Relaxed surfaces of Ni12N4Cs (P4/mmm)

Miller indices refer to the conventional cell with roughly a = 5.2 Å, c = 9.6 Å. A slab's termination, or an adsorbate's site, needn't be the most stable one. Unless it was free, the lattice is the bulk crystal's, which may come from another functional.

A (001) slab with H added as an adsorbate (2 Cs, 1 H, 8 N and 24 Ni atoms, net moment 12.3 μB), relaxed in RPBE with the first 21 atoms held:
35
Lattice="7.3643 0 0 0 7.3643 0 0 0 26.5458" pbc="T T F"
Cs 0 0 7.344
N 1.838 1.838 9.986
N 5.526 1.838 9.986
N 1.838 5.526 9.986
N 5.526 5.526 9.986
Ni 1.855 0 10.242
Ni 5.509 0 10.242
Ni 3.682 1.842 10.192
Ni 0 1.855 10.242
Ni 1.842 3.682 10.192
Ni 5.523 3.682 10.192
Ni 0 5.509 10.242
Ni 3.682 5.523 10.192
Ni 0 0 12.043
Ni 3.682 0 12.023
Ni 1.841 1.841 12.023
Ni 5.523 1.841 12.023
Ni 0 3.682 12.023
Ni 3.682 3.682 12.003
Ni 1.841 5.523 12.023
Ni 5.523 5.523 12.023
Ni 5.533 3.671 13.785
Ni 3.671 5.533 13.785
Ni 1.844 0.039 13.867
Ni 5.513 0.006 13.854
Ni 0.039 1.844 13.867
Ni 3.642 1.848 13.878
Ni 1.848 3.642 13.878
Ni 0.006 5.513 13.854
N 5.522 1.841 13.991
N 1.841 5.522 13.991
N 5.521 5.521 14.039
N 1.836 1.836 14.643
H 1.802 1.802 15.671
Cs 4.45 4.45 16.791

A (001) slab with H added as an adsorbate (2 Cs, 1 H, 8 N and 24 Ni atoms, net moment 11.6 μB), relaxed in RPBE with the first 21 atoms held:
35
Lattice="7.3643 0 0 0 7.3643 0 0 0 26.5458" pbc="T T F"
Cs 0 0 7.344
N 1.838 1.838 9.986
N 5.526 1.838 9.986
N 1.838 5.526 9.986
N 5.526 5.526 9.986
Ni 1.855 0 10.242
Ni 5.509 0 10.242
Ni 3.682 1.842 10.192
Ni 0 1.855 10.242
Ni 1.842 3.682 10.192
Ni 5.523 3.682 10.192
Ni 0 5.509 10.242
Ni 3.682 5.523 10.192
Ni 0 0 12.043
Ni 3.682 0 12.023
Ni 1.841 1.841 12.023
Ni 5.523 1.841 12.023
Ni 0 3.682 12.023
Ni 3.682 3.682 12.003
Ni 1.841 5.523 12.023
Ni 5.523 5.523 12.023
Ni 3.682 1.763 13.79
Ni 1.763 3.682 13.79
Ni 5.601 3.682 13.791
Ni 3.682 5.601 13.791
Ni 1.796 0 13.946
Ni 5.569 0 13.946
Ni 0 1.796 13.946
Ni 0 5.569 13.946
N 1.865 1.865 14.018
N 5.5 1.865 14.018
N 1.865 5.5 14.018
N 5.5 5.5 14.019
H 0 0 14.165
Cs 3.675 3.675 16.668

A (001) slab (2 Cs, 8 N and 24 Ni atoms, net moment 13.2 μB), relaxed in RPBE with the first 21 atoms held:
34
Lattice="7.3643 0 0 0 7.3643 0 0 0 26.5458" pbc="T T F"
Cs 0 0 7.344
N 1.838 1.838 9.986
N 5.526 1.838 9.986
N 1.838 5.526 9.986
N 5.526 5.526 9.986
Ni 1.855 0 10.242
Ni 5.509 0 10.242
Ni 3.682 1.842 10.192
Ni 0 1.855 10.242
Ni 1.842 3.682 10.192
Ni 5.523 3.682 10.192
Ni 0 5.509 10.242
Ni 3.682 5.523 10.192
Ni 0 0 12.043
Ni 3.682 0 12.023
Ni 1.841 1.841 12.023
Ni 5.523 1.841 12.023
Ni 0 3.682 12.023
Ni 3.682 3.682 12.003
Ni 1.841 5.523 12.023
Ni 5.523 5.523 12.023
Ni 3.682 1.827 13.803
Ni 1.827 3.682 13.803
Ni 5.538 3.682 13.802
Ni 3.682 5.538 13.802
Ni 1.84 0 13.852
Ni 5.524 0 13.852
Ni 0 1.84 13.852
Ni 0 5.524 13.852
N 1.844 1.844 14.06
N 5.52 1.844 14.063
N 1.844 5.52 14.063
N 5.52 5.52 14.063
Cs 3.691 3.691 16.701
